Relaxed structures from a DFT study of these cases:
- MoCl5 adsorbed on a full inhibitor layer of 1-octanethiol (bound by OctSH → C8H17S* + ½ H2; 5.9 per nm²) on bare Mo(110)
- the reaction [C8H17S]* + MoCl5 → Cl* + [C8H17S]MoCl4* at a full inhibitor layer of 1-octanethiol (bound by OctSH → C8H17S* + ½ H2; 5.9 per nm²) on bare Mo(110)
- the reaction MoCl5 → MoCl4* + Cl* at a full inhibitor layer of 1-octanethiol (bound by OctSH → C8H17S* + ½ H2; 5.9 per nm²) on bare Mo(110)
- MoCl5 adsorbed on a full inhibitor layer of 1-octanethiol (bound by OctSH → C8H17S* + ½ H2; 5.9 per nm²), less one molecule per cell, on bare Mo(110)
- the reaction [C8H17S]* + MoCl5 → Cl* + [C8H17S]MoCl4* at a full inhibitor layer of 1-octanethiol (bound by OctSH → C8H17S* + ½ H2; 5.9 per nm²), less one molecule per cell, on bare Mo(110)
- the reaction MoCl5 → MoCl5* (between the inhibitors) at a full inhibitor layer of 1-octanethiol (bound by OctSH → C8H17S* + ½ H2; 5.9 per nm²), less one molecule per cell, on bare Mo(110)
- the reaction MoCl5 → MoCl4* + Cl* at a full inhibitor layer of 1-octanethiol (bound by OctSH → C8H17S* + ½ H2; 5.9 per nm²), less one molecule per cell, on bare Mo(110)

They can include metastable forms and reference structures, such as a clean host or a free molecule. Learned potentials proposed many of the starting structures, and made any amorphous part.

A slab (C64Cl5H136Mo89S8, net moment 1.6 μB), relaxed in r2SCAN+rVV10 with the first 44 atoms held:
302
Lattice="12.9631 0 0 -6.1003 11.8623 0 0 0 35" pbc="T T F"
Mo 6.482 0 6
Mo 9.15 0.539 6
Mo 11.819 1.078 6
Mo 1.525 1.618 6
Mo 4.194 2.157 6
Mo 6.863 2.696 6
Mo 9.532 3.235 6
Mo -0.762 3.774 6
Mo 1.906 4.314 6
Mo 4.575 4.853 6
Mo 7.244 5.392 6
Mo -3.05 5.931 6
Mo -0.381 6.47 6
Mo 2.288 7.01 6
Mo 4.957 7.549 6
Mo 7.625 8.088 6
Mo -2.669 8.627 6
Mo 0 9.166 6
Mo 2.669 9.706 6
Mo 5.338 10.245 6
Mo -4.957 10.784 6
Mo -2.288 11.323 6
Mo 0 0 8.223
Mo 2.669 0.539 8.223
Mo 5.338 1.078 8.223
Mo 8.007 1.618 8.223
Mo 10.676 2.157 8.223
Mo 0.381 2.696 8.223
Mo 3.05 3.235 8.223
Mo 5.719 3.774 8.223
Mo 8.388 4.314 8.223
Mo -1.906 4.853 8.223
Mo 0.763 5.392 8.223
Mo 3.431 5.931 8.223
Mo 6.1 6.47 8.223
Mo 8.769 7.01 8.223
Mo -1.525 7.549 8.223
Mo 1.144 8.088 8.223
Mo 3.813 8.627 8.223
Mo 6.482 9.166 8.223
Mo -3.813 9.706 8.223
Mo -1.144 10.245 8.223
Mo 1.525 10.784 8.223
Mo 4.194 11.323 8.223
Mo 11.795 1.097 10.421
Mo 1.536 1.599 10.427
Mo 4.182 2.156 10.442
Mo 6.841 2.711 10.439
Mo 9.551 3.225 10.446
Mo 1.876 4.343 10.433
Mo 9.891 5.962 10.435
Mo 2.304 6.985 10.432
Mo -2.645 8.618 10.437
Mo 2.652 9.714 10.448
Mo 5.35 10.231 10.446
Mo -4.948 10.786 10.449
Mo -2.31 11.337 10.429
Mo 0.404 11.836 10.429
Mo 9.152 0.536 10.465
Mo -0.774 3.785 10.459
Mo 4.6 4.856 10.494
Mo 7.232 5.375 10.47
Mo -0.406 6.477 10.47
Mo 4.96 7.562 10.454
Mo 7.616 8.081 10.497
Mo 0.019 9.166 10.454
Mo 3.002 3.222 12.546
Mo -0.01 0.019 12.552
Mo 5.364 1.016 12.56
Mo 7.989 1.596 12.563
Mo 0.361 2.67 12.56
Mo 8.399 4.335 12.582
Mo -1.91 4.887 12.631
Mo 3.412 5.928 12.649
Mo 8.856 7.045 12.596
Mo 1.175 8.074 12.584
Mo 3.814 8.602 12.594
Mo -3.786 9.678 12.607
Mo -1.133 10.258 12.556
Mo 4.207 11.311 12.574
Mo 2.665 0.537 12.749
Mo 5.656 3.684 12.731
Mo 0.799 5.387 12.714
Mo -1.525 7.537 12.667
Mo 6.526 9.19 12.713
Mo 10.639 2.137 12.763
Mo 6.105 6.473 12.768
Mo 1.544 10.781 12.769
S 4.097 2.055 14.314
S 9.259 0.719 14.404
S -0.945 3.564 14.373
S 6.965 4.872 14.39
S 0.102 9.296 14.36
S -4.823 11.006 14.359
S 5.215 8.12 14.473
S 2.257 5.279 14.7
H 2.536 7.505 15.657
H 9.342 5.156 15.918
H 5.401 10.008 15.891
H 1.212 0.696 16.125
C 4.064 2.341 16.127
H 9.359 2.38 16.092
H -0.658 5.114 16.113
C 2.295 6.527 16.079
C 5.319 8.944 16.132
C -4.803 11.468 16.146
C 9.29 1.291 16.183
H 3.979 3.426 16.209
C -0.842 4.038 16.167
C 7.248 4.824 16.206
C -0.029 9.286 16.211
H 6.183 2.096 16.255
H 8.452 6.597 16.349
H 1.174 3.353 16.416
H -0.973 9.788 16.433
H -2.676 11.357 16.357
H 11.363 0.822 16.477
H 3.14 1.895 16.5
H 7.293 3.763 16.458
H 1.287 6.559 16.503
H -0.123 8.233 16.487
H 7.406 8.655 16.527
H 2.087 9.568 16.477
H 8.31 1.037 16.591
H -1.841 3.88 16.579
C 8.539 5.527 16.567
H 4.307 6.083 16.648
H 4.343 8.768 16.591
H 7.245 11.063 16.58
H 6.372 5.263 16.691
H 1.13 11.024 16.688
C 5.294 1.827 16.838
H 5.285 0.732 16.885
H -3.521 9.915 16.9
C 1.148 9.949 16.899
C -3.57 11.011 16.891
C 10.414 0.713 17.017
C 0.231 3.335 16.974
C 6.444 8.451 17.012
H -0.041 2.286 17.13
C 3.308 6.041 17.103
H 6.373 7.364 17.122
H 4.147 11.503 17.157
H 3.111 4.983 17.308
H -2.01 5.913 17.868
C 8.891 5.31 18.034
H 5.272 3.527 18.138
H 0.688 5.078 18.147
C 5.356 2.437 18.233
H 10.724 2.467 18.234
H 9.1 4.245 18.205
H 2.453 0.793 18.275
C 0.399 4.034 18.324
H -3.101 7.205 18.319
H 3.493 7.846 18.293
H 6.441 10.187 18.298
C -3.597 11.559 18.314
C 10.488 1.405 18.38
H 7.493 2.433 18.445
C 3.31 6.776 18.439
C 6.39 9.097 18.395
C 1.105 9.689 18.402
C -2.884 6.143 18.49
H 1.086 8.605 18.571
H 8.023 5.543 18.664
H -1.482 11.477 18.69
H 9.498 1.385 18.848
H 4.477 2.122 18.808
H 2.399 3.357 18.777
H -0.572 4.08 18.832
H 3.219 9.967 18.758
H 0.163 10.066 18.814
H -4.522 11.241 18.806
H 12.49 0.771 18.884
H 5.344 6.269 18.946
H 2.315 6.703 18.895
H -4.493 8.834 18.88
H 5.416 8.887 18.851
C 6.613 2.119 19.021
H 2.246 11.383 19.104
H 6.705 1.034 19.163
H -2.357 10.058 19.242
C 2.262 10.29 19.192
C -2.412 11.153 19.174
C 11.494 0.796 19.348
C 1.413 3.389 19.262
C 7.492 8.621 19.331
C 4.345 6.2 19.401
H 7.437 7.53 19.433
H 1.128 2.347 19.45
H 4.148 5.129 19.534
H 5.119 11.615 19.543
H -0.475 6.516 19.822
C -2.54 5.927 19.955
H -2.322 4.864 20.129
H 6.452 3.9 20.197
H -1.567 7.828 20.225
C 6.611 2.827 20.367
H 1.792 5.175 20.402
C -1.362 6.766 20.423
H 3.521 0.985 20.482
H -1.136 2.601 20.476
H 8.742 2.993 20.595
C 1.516 4.131 20.591
H 9.545 6.154 20.571
H 4.535 7.951 20.643
H 7.483 10.353 20.604
C -2.49 11.757 20.569
C 11.558 1.554 20.67
H 2.212 8.784 20.71
C 7.424 9.263 20.709
C 2.194 9.878 20.656
C 4.364 6.874 20.766
H 5.749 2.485 20.954
H -0.376 11.752 20.959
H 10.557 1.583 21.112
H 3.504 3.498 21.125
H 0.522 4.169 21.053
H 1.221 10.173 21.063
H 4.276 10.168 21.15
H -3.412 11.422 21.058
H 0.571 0.905 21.246
C 7.881 2.641 21.18
H 3.372 6.784 21.225
H -3.463 8.962 21.203
H 6.443 9.062 21.157
H 6.405 6.404 21.269
H 8.049 1.57 21.363
C -1.301 11.425 21.456
H 3.251 11.533 21.547
C 2.502 3.523 21.579
H -1.218 10.335 21.569
C 3.288 10.435 21.552
C -0.435 0.966 21.686
C 5.406 6.3 21.717
H 1.062 7.065 21.742
C -4.448 8.789 21.659
H 2.232 2.478 21.771
H 5.237 5.223 21.831
H 8.435 7.703 21.796
C -1.039 6.579 21.897
H 6.134 11.796 21.913
H -0.89 5.513 22.104
H 0.039 8.436 22.174
H 7.652 4.451 22.298
C 0.187 7.363 22.326
C 7.833 3.39 22.504
H -1.901 6.878 22.504
H 4.617 1.3 22.697
H -0.113 2.808 22.748
H 2.772 5.334 22.708
C 4.715 0.217 22.828
H 9.973 3.609 22.787
C 2.57 4.276 22.904
H -4.462 10.558 22.874
C -0.377 1.77 22.98
H 5.516 8.043 22.964
H 3.229 8.831 22.977
C -4.497 9.472 23.019
C 3.17 9.925 22.983
H 6.968 3.042 23.08
C 5.39 6.962 23.089
H 6.845 0.233 23.232
C 9.098 3.24 23.331
H -2.304 11.752 23.327
H 11.586 1.813 23.419
H 4.606 3.689 23.372
H 1.589 4.248 23.393
H 0.417 7.219 23.38
H 2.175 10.162 23.371
H 4.4 6.825 23.536
H -2.392 9.224 23.497
H 7.498 9.266 23.49
H 1.604 1.119 23.581
H 9.279 2.191 23.581
H 7.456 6.558 23.636
H 5.238 10.267 23.555
C -0.186 11.771 23.711
C 3.623 3.723 23.853
C -3.372 9.037 23.945
C 4.23 10.496 23.913
H -0.108 10.699 23.911
C 0.598 1.209 24.003
C 6.449 6.432 24.044
H 4.149 11.585 23.981
H 3.372 2.709 24.173
H 6.302 5.369 24.245
H -3.423 7.968 24.167
H 0.29 0.214 24.334
H 9.037 3.796 24.267
H 5.843 0.416 24.675
H 3.703 4.334 24.752
H 0.664 1.853 24.881
H -3.401 9.566 24.898
H 4.135 10.092 24.921
Cl -1.01 4.979 25.031
H 6.413 6.955 25.001
Cl 2.394 6.901 25.543
Cl -0.597 8.098 25.876
Mo 0.466 6.05 26.386
Cl 1.546 4 26.756
Cl -0.001 6.285 28.554

A slab (C64Cl5H136Mo89S8, net moment 1.6 μB), relaxed in r2SCAN+rVV10 with the first 44 atoms held:
302
Lattice="12.9631 0 0 -6.1003 11.8623 0 0 0 35" pbc="T T F"
Mo 6.482 0 6
Mo 9.15 0.539 6
Mo 11.819 1.078 6
Mo 1.525 1.618 6
Mo 4.194 2.157 6
Mo 6.863 2.696 6
Mo 9.532 3.235 6
Mo -0.762 3.774 6
Mo 1.906 4.314 6
Mo 4.575 4.853 6
Mo 7.244 5.392 6
Mo -3.05 5.931 6
Mo -0.381 6.47 6
Mo 2.288 7.01 6
Mo 4.957 7.549 6
Mo 7.625 8.088 6
Mo -2.669 8.627 6
Mo 0 9.166 6
Mo 2.669 9.706 6
Mo 5.338 10.245 6
Mo -4.957 10.784 6
Mo -2.288 11.323 6
Mo 0 0 8.223
Mo 2.669 0.539 8.223
Mo 5.338 1.078 8.223
Mo 8.007 1.618 8.223
Mo 10.676 2.157 8.223
Mo 0.381 2.696 8.223
Mo 3.05 3.235 8.223
Mo 5.719 3.774 8.223
Mo 8.388 4.314 8.223
Mo -1.906 4.853 8.223
Mo 0.763 5.392 8.223
Mo 3.431 5.931 8.223
Mo 6.1 6.47 8.223
Mo 8.769 7.01 8.223
Mo -1.525 7.549 8.223
Mo 1.144 8.088 8.223
Mo 3.813 8.627 8.223
Mo 6.482 9.166 8.223
Mo -3.813 9.706 8.223
Mo -1.144 10.245 8.223
Mo 1.525 10.784 8.223
Mo 4.194 11.323 8.223
Mo 11.794 1.099 10.42
Mo 1.538 1.598 10.427
Mo 4.181 2.156 10.443
Mo 6.841 2.71 10.44
Mo 9.55 3.226 10.447
Mo 1.877 4.342 10.432
Mo 9.89 5.962 10.434
Mo 2.304 6.984 10.432
Mo -2.645 8.618 10.437
Mo 2.652 9.713 10.449
Mo 5.349 10.231 10.449
Mo -4.949 10.785 10.448
Mo -2.31 11.336 10.431
Mo 0.404 11.837 10.429
Mo 9.151 0.536 10.463
Mo -0.773 3.786 10.457
Mo 4.601 4.858 10.497
Mo 7.233 5.374 10.471
Mo -0.406 6.476 10.469
Mo 4.96 7.563 10.457
Mo 7.612 8.079 10.501
Mo 0.019 9.165 10.456
Mo -0.011 0.025 12.55
Mo 3.001 3.221 12.549
Mo 5.363 1.013 12.562
Mo 7.989 1.597 12.564
Mo 0.361 2.672 12.56
Mo 8.398 4.337 12.585
Mo -1.912 4.886 12.631
Mo 3.411 5.925 12.649
Mo 8.851 7.044 12.597
Mo 1.172 8.073 12.588
Mo 3.817 8.603 12.595
Mo -3.778 9.674 12.608
Mo -1.13 10.252 12.562
Mo 4.205 11.311 12.575
Mo 2.663 0.533 12.75
Mo 5.655 3.684 12.731
Mo 0.799 5.388 12.716
Mo -1.527 7.531 12.662
Mo 6.532 9.197 12.726
Mo 10.638 2.138 12.761
Mo 6.098 6.474 12.784
Mo 1.547 10.784 12.761
S 4.082 2.036 14.315
S 9.266 0.729 14.403
S -0.948 3.56 14.372
S 6.964 4.866 14.395
S 0.133 9.322 14.366
S -4.845 10.978 14.353
S 5.217 8.122 14.474
S 2.256 5.276 14.701
H 2.526 7.501 15.663
H 9.339 5.129 15.926
H 5.385 9.985 15.925
H 1.192 0.66 16.126
C 4.043 2.305 16.131
H 9.4 2.397 16.079
H -0.657 5.102 16.116
C 2.291 6.52 16.084
C 5.317 8.917 16.148
C -4.821 11.432 16.143
C 9.309 1.311 16.176
H 3.945 3.389 16.223
C -0.838 4.025 16.166
C 7.245 4.797 16.211
C 0.009 9.32 16.218
H 6.164 2.079 16.254
H -2.693 11.327 16.343
H 1.18 3.345 16.402
H 7.289 3.732 16.449
H 8.453 6.567 16.374
H -0.928 9.835 16.441
H 11.373 0.808 16.472
H 3.123 1.844 16.498
H 1.283 6.547 16.509
H -0.101 8.268 16.494
H 7.41 8.637 16.528
H 2.129 9.568 16.486
H 8.324 1.079 16.588
H -1.834 3.864 16.583
C 8.537 5.494 16.58
H 4.306 6.086 16.648
H 4.346 8.722 16.608
H 7.23 11.022 16.578
H 6.369 5.229 16.7
H 1.195 11.039 16.699
C 5.279 1.795 16.835
H 5.279 0.7 16.869
H -3.529 9.877 16.879
C 1.196 9.963 16.907
C -3.583 10.973 16.879
C 10.422 0.713 17.011
C 0.24 3.32 16.964
C 6.451 8.422 17.016
H -0.028 2.269 17.114
C 3.308 6.034 17.104
H 6.388 7.334 17.113
H 4.139 11.505 17.149
H 3.119 4.972 17.298
H -2.012 5.869 17.876
C 8.892 5.262 18.044
H 0.699 5.055 18.148
C 5.337 2.388 18.237
H 10.759 2.46 18.232
H 5.252 3.48 18.157
H 9.103 4.196 18.205
H 2.439 0.744 18.276
C 0.411 4.01 18.318
H -3.103 7.156 18.338
H 3.486 7.827 18.314
H 6.441 10.143 18.32
C -3.606 11.51 18.306
C 10.506 1.402 18.374
C 3.306 6.754 18.447
C 6.397 9.052 18.405
C 1.146 9.702 18.411
H 7.474 2.394 18.459
C -2.883 6.094 18.503
H 1.11 8.618 18.577
H 8.025 5.487 18.679
H -1.49 11.434 18.679
H 9.515 1.396 18.843
H 4.458 2.065 18.807
H 2.41 3.329 18.767
H -0.56 4.053 18.827
H 3.262 9.948 18.772
H 0.208 10.091 18.821
H -4.529 11.185 18.8
H 12.499 0.739 18.878
H 5.34 6.241 18.946
H 2.31 6.674 18.901
H -4.484 8.794 18.885
H 5.425 8.832 18.862
C 6.593 2.06 19.023
H 6.692 0.972 19.138
H 2.309 11.378 19.119
H -2.357 10.006 19.219
C 2.309 10.284 19.204
C -2.418 11.101 19.161
C 11.503 0.775 19.342
C 1.424 3.359 19.252
C 7.504 8.573 19.335
H 1.139 2.316 19.434
C 4.341 6.17 19.404
H 7.454 7.481 19.428
H 4.144 5.098 19.529
H 5.115 11.598 19.533
H -0.466 6.465 19.82
C -2.529 5.874 19.964
H -2.307 4.811 20.135
H 6.411 3.808 20.246
H -1.559 7.777 20.22
C 6.581 2.733 20.387
H 1.807 5.136 20.403
C -1.35 6.717 20.424
H 3.509 0.92 20.486
H -1.106 2.573 20.474
H 8.708 2.928 20.628
C 1.528 4.091 20.586
H 9.559 6.096 20.588
H 7.487 10.294 20.622
C -2.498 11.692 20.562
C 11.576 1.529 20.665
H 4.541 7.91 20.659
H 2.228 8.778 20.721
C 7.433 9.203 20.719
C 2.233 9.872 20.668
C 4.365 6.834 20.773
H 5.722 2.365 20.964
H 0.534 4.13 21.047
H -3.419 11.349 21.048
H -0.385 11.694 20.956
H 10.574 1.569 21.107
H 3.513 3.448 21.117
H 1.268 10.188 21.077
H 0.581 0.858 21.24
C 7.852 2.539 21.196
H 3.373 6.746 21.232
H -3.453 8.903 21.21
H 6.453 8.994 21.164
H 4.322 10.113 21.159
H 8.039 1.465 21.338
H 6.404 6.343 21.27
C -1.308 11.355 21.446
H -1.218 10.264 21.544
C 2.512 3.475 21.571
C 3.341 10.405 21.562
H 3.332 11.504 21.555
C -0.425 0.927 21.68
C 5.405 6.247 21.72
H 1.082 7.023 21.733
C -4.438 8.726 21.666
H 2.237 2.43 21.759
H 5.225 5.171 21.832
H 8.446 7.64 21.798
C -1.021 6.541 21.898
H 6.134 11.76 21.903
H -0.867 5.477 22.113
H 0.058 8.402 22.141
C 0.206 7.332 22.313
H 7.579 4.298 22.383
C 7.788 3.236 22.548
H -1.88 6.843 22.506
H 4.595 1.211 22.711
H -0.087 2.763 22.748
H 2.789 5.281 22.706
C 4.7 0.127 22.827
H 9.922 3.502 22.832
C 2.583 4.223 22.899
H -4.457 10.49 22.889
C -0.36 1.727 22.976
H 5.533 7.986 22.97
H 3.244 8.807 22.993
C -4.49 9.403 23.029
C 3.213 9.902 22.995
H 6.935 2.842 23.113
C 5.396 6.906 23.094
H 6.828 0.155 23.237
H -2.317 11.648 23.32
H 11.603 1.778 23.415
C 9.061 3.086 23.363
H 4.615 3.621 23.362
H 1.602 4.198 23.388
H 0.437 7.207 23.369
H 2.224 10.165 23.383
H 4.405 6.779 23.542
H -2.384 9.152 23.506
H 7.505 9.193 23.499
H 1.615 1.056 23.574
H 9.272 2.033 23.568
H 7.458 6.472 23.632
H 5.289 10.197 23.562
C -0.2 11.676 23.708
C 3.633 3.661 23.845
C 4.287 10.451 23.92
H -0.112 10.602 23.888
C 0.611 1.154 23.997
C 6.452 6.363 24.046
C -3.364 8.965 23.953
H 4.234 11.542 23.985
H 3.375 2.65 24.165
H -3.417 7.896 24.173
H 0.294 0.161 24.325
H 8.989 3.6 24.323
H 6.289 5.303 24.252
H 5.822 0.302 24.68
H 3.719 4.271 24.744
H 0.682 1.795 24.877
H -3.393 9.491 24.907
H 4.184 10.052 24.93
Cl -0.992 4.9 25.014
H 6.428 6.891 25
Cl 2.404 6.83 25.542
Cl -0.593 8.016 25.877
Mo 0.476 5.969 26.378
Cl 1.563 3.921 26.745
Cl 0.001 6.192 28.546

A slab (C64H136Mo88S8), relaxed in r2SCAN+rVV10 with the first 44 atoms held:
296
Lattice="12.9631 0 0 -6.1003 11.8623 0 0 0 32.5" pbc="T T F"
Mo 6.482 0 6
Mo 9.15 0.539 6
Mo 11.819 1.078 6
Mo 1.525 1.618 6
Mo 4.194 2.157 6
Mo 6.863 2.696 6
Mo 9.532 3.235 6
Mo -0.762 3.774 6
Mo 1.906 4.314 6
Mo 4.575 4.853 6
Mo 7.244 5.392 6
Mo -3.05 5.931 6
Mo -0.381 6.47 6
Mo 2.288 7.01 6
Mo 4.957 7.549 6
Mo 7.625 8.088 6
Mo -2.669 8.627 6
Mo 0 9.166 6
Mo 2.669 9.706 6
Mo 5.338 10.245 6
Mo -4.957 10.784 6
Mo -2.288 11.323 6
Mo 0 0 8.223
Mo 2.669 0.539 8.223
Mo 5.338 1.078 8.223
Mo 8.007 1.618 8.223
Mo 10.676 2.157 8.223
Mo 0.381 2.696 8.223
Mo 3.05 3.235 8.223
Mo 5.719 3.774 8.223
Mo 8.388 4.314 8.223
Mo -1.906 4.853 8.223
Mo 0.763 5.392 8.223
Mo 3.431 5.931 8.223
Mo 6.1 6.47 8.223
Mo 8.769 7.01 8.223
Mo -1.525 7.549 8.223
Mo 1.144 8.088 8.223
Mo 3.813 8.627 8.223
Mo 6.482 9.166 8.223
Mo -3.813 9.706 8.223
Mo -1.144 10.245 8.223
Mo 1.525 10.784 8.223
Mo 4.194 11.323 8.223
Mo 11.802 1.094 10.423
Mo 1.535 1.599 10.436
Mo 6.84 2.719 10.427
Mo 9.55 3.225 10.446
Mo 1.878 4.339 10.438
Mo 9.884 5.956 10.431
Mo 4.946 7.573 10.434
Mo -2.654 8.617 10.447
Mo 5.353 10.233 10.45
Mo -2.309 11.331 10.435
Mo 0.393 11.841 10.445
Mo 9.159 0.538 10.454
Mo 4.191 2.16 10.45
Mo -0.77 3.777 10.46
Mo 4.584 4.85 10.473
Mo 7.224 5.385 10.463
Mo -0.407 6.471 10.465
Mo 2.284 6.998 10.458
Mo 7.629 8.092 10.474
Mo 0.019 9.167 10.468
Mo 2.65 9.716 10.45
Mo -4.945 10.781 10.463
Mo 8.001 1.618 12.548
Mo 5.362 1.033 12.564
Mo 0.376 2.664 12.569
Mo 3.021 3.211 12.551
Mo 8.402 4.306 12.582
Mo -1.9 4.871 12.619
Mo 3.421 5.949 12.639
Mo 6.108 6.451 12.61
Mo 8.829 7.02 12.608
Mo -1.55 7.499 12.63
Mo 1.153 8.085 12.598
Mo 3.843 8.597 12.615
Mo -3.787 9.667 12.633
Mo -1.123 10.218 12.58
Mo 4.232 11.312 12.561
Mo -6.084 11.849 12.571
Mo 2.691 0.548 12.728
Mo 0.791 5.387 12.72
Mo 6.49 9.142 12.714
Mo 10.649 2.129 12.772
Mo 5.671 3.718 12.76
Mo 1.56 10.807 12.753
S 9.207 0.686 14.387
S 4.245 2.243 14.37
S -0.96 3.574 14.385
S 6.989 5.065 14.373
S 0.223 9.556 14.441
S -4.736 11.114 14.407
S 5.168 8.293 14.632
S 2.225 5.398 14.712
H 2.472 7.671 15.565
H 5.408 10.497 15.637
H 1.301 1.054 15.928
H -0.125 11.384 15.908
H 8.984 2.413 15.975
C 2.162 6.722 16.008
C 5.135 9.517 16.036
C 9.028 1.331 16.129
H 3.948 3.814 16.089
H -0.955 5.224 16.068
C 0.004 10.32 16.129
C -4.783 11.839 16.116
C 4.1 2.734 16.151
C -1.042 4.138 16.158
C 6.886 5.472 16.169
H 6.626 6.531 16.164
H 1.117 6.808 16.326
H 9.019 5.611 16.368
H 4.093 9.555 16.369
H 8.046 0.99 16.468
H 3.167 2.288 16.506
H 10.909 3.901 16.496
H -0.946 9.922 16.498
H -5.755 11.55 16.523
H 11.107 1.125 16.62
H 6.207 2.705 16.565
H 1.004 3.66 16.587
H 6.043 4.912 16.573
H 2.084 10.373 16.644
H -2.693 11.72 16.59
H 4.098 6.242 16.764
H 7.09 9.027 16.768
C 8.166 5.224 16.938
C 5.272 2.378 17.037
C -3.653 11.438 17.039
C 10.132 0.935 17.086
C 0.026 3.575 17.076
H 8.329 4.148 17.064
C 3.07 6.285 17.145
C 6.057 9.036 17.142
C 1.135 10.065 17.1
H 5.346 1.292 17.155
H -3.634 10.348 17.16
H -0.154 2.51 17.261
H 1.215 8.992 17.294
H 3.983 11.722 17.282
H 2.804 5.261 17.437
H 5.808 7.995 17.38
H 8.022 6.993 18.138
H 3.314 8.193 18.125
H 7.039 0.028 18.228
H 2.228 1.344 18.244
H 10.169 2.775 18.201
H 0.26 5.4 18.184
H 6.17 10.905 18.222
H 4.986 4.128 18.256
C 8.082 5.911 18.298
C 2.265 0.258 18.394
C 10.011 1.708 18.399
C 5.098 3.046 18.4
C 0.027 4.348 18.394
C 3.021 7.169 18.383
C 5.968 9.848 18.427
C 0.919 10.81 18.416
H 1.986 7.231 18.746
H 8.983 1.622 18.772
H 4.151 2.711 18.842
H -0.988 4.346 18.812
H 7.142 5.626 18.789
H -2.777 5.88 18.76
H 4.938 9.81 18.803
H -0.087 10.588 18.795
H -4.816 11.847 18.801
H 4.319 0.232 19.043
H 7.178 3.111 18.951
H 12 1.27 19.114
H 2.014 3.822 19.054
H 7.948 9.407 19.143
H 2.951 10.597 19.098
C 9.238 5.609 19.24
H 4.954 6.617 19.152
C 6.224 2.794 19.391
H 9.285 4.529 19.431
C -2.765 11.804 19.43
C 10.969 1.253 19.493
C 0.991 3.827 19.452
C 3.914 6.651 19.505
C 6.915 9.35 19.511
C 1.937 10.463 19.495
H 6.316 1.718 19.581
H -2.72 10.719 19.599
H 10.759 0.208 19.749
H 0.751 2.783 19.688
H 3.641 5.613 19.735
H 6.721 8.287 19.702
H 1.847 9.402 19.744
H 9.088 7.433 20.361
H 8.079 0.484 20.535
H 11.132 3.145 20.501
H 5.928 4.604 20.512
H 1.18 5.705 20.481
H 4.085 8.528 20.54
H 3.013 1.739 20.558
C 9.096 6.355 20.56
H 6.948 11.194 20.616
C 3.076 0.66 20.748
C 10.877 2.108 20.75
C 6.002 3.527 20.707
C 0.935 4.663 20.725
C 3.836 7.487 20.774
C 6.796 10.127 20.813
C 1.778 11.293 20.762
H 8.114 6.123 20.996
H 2.089 0.369 21.129
H 9.834 2.13 21.093
H 5.029 3.232 21.122
H -0.098 4.677 21.094
H 2.797 7.503 21.131
H 0.733 11.247 21.093
H -1.8 6.277 21.153
H 5.77 10.039 21.192
H 8.059 3.57 21.336
H 5.106 0.725 21.451
H 2.892 4.186 21.491
H 5.786 7.012 21.547
H -4.166 9.786 21.523
H -0.152 1.602 21.551
C -2.784 6.043 21.581
H 3.722 10.828 21.564
C 7.084 3.28 21.748
C 4.124 0.409 21.822
C 1.851 4.184 21.842
H 10.187 4.966 21.792
C 11.767 1.633 21.891
C 4.743 6.995 21.893
C 7.769 9.673 21.893
C 2.679 10.846 21.906
H 7.149 2.205 21.958
H -1.896 11.193 22.018
H 1.617 3.14 22.085
H 4.518 5.944 22.114
H 7.634 8.601 22.081
H 11.506 0.601 22.153
H 2.435 9.812 22.179
H -2.967 7.888 22.66
H 6.783 5.109 22.827
H 1.931 6.082 22.841
H 8.95 0.897 22.861
H 3.744 2.217 22.906
H -1.051 3.544 22.853
C -2.966 6.816 22.882
H 4.8 8.874 22.926
C 6.843 4.038 23.046
H -5.263 11.516 22.99
C 3.822 1.146 23.121
C 11.667 2.513 23.13
C 1.738 5.034 23.102
C 2.572 11.736 23.136
C 4.624 7.821 23.167
C -5.346 10.443 23.198
H 9.005 6.592 23.294
H 5.863 3.756 23.449
H 2.836 0.84 23.488
H 10.626 2.531 23.473
H 0.704 4.998 23.463
H -0.903 6.765 23.541
H 3.591 7.768 23.534
H 1.524 11.781 23.454
H 6.603 10.292 23.587
H 8.899 4.098 23.722
H 5.847 1.28 23.873
H 0.654 2.037 23.95
H 3.72 4.628 23.884
C -1.897 6.514 23.921
H 6.618 7.437 23.927
H -3.308 10.192 23.893
H 4.488 11.213 24.002
C 7.918 3.794 24.095
C 4.868 0.924 24.202
C 2.679 4.604 24.218
H -1.89 5.452 24.184
C -0.391 2.063 24.268
C 5.58 7.385 24.268
C -4.329 10.047 24.258
C 3.437 11.268 24.297
H 7.979 2.735 24.36
H -1.134 11.724 24.446
H 2.463 3.584 24.545
H -4.432 8.994 24.53
H 12.307 1.059 24.609
H 5.388 6.354 24.575
H 3.139 10.272 24.634
H -2.057 7.083 24.839
H 7.723 4.357 25.01
H 4.615 1.455 25.122
H -0.46 2.736 25.125
H 2.595 5.258 25.088
H 9.469 0.084 25.151
H 5.49 8.02 25.152
H -4.444 10.641 25.167
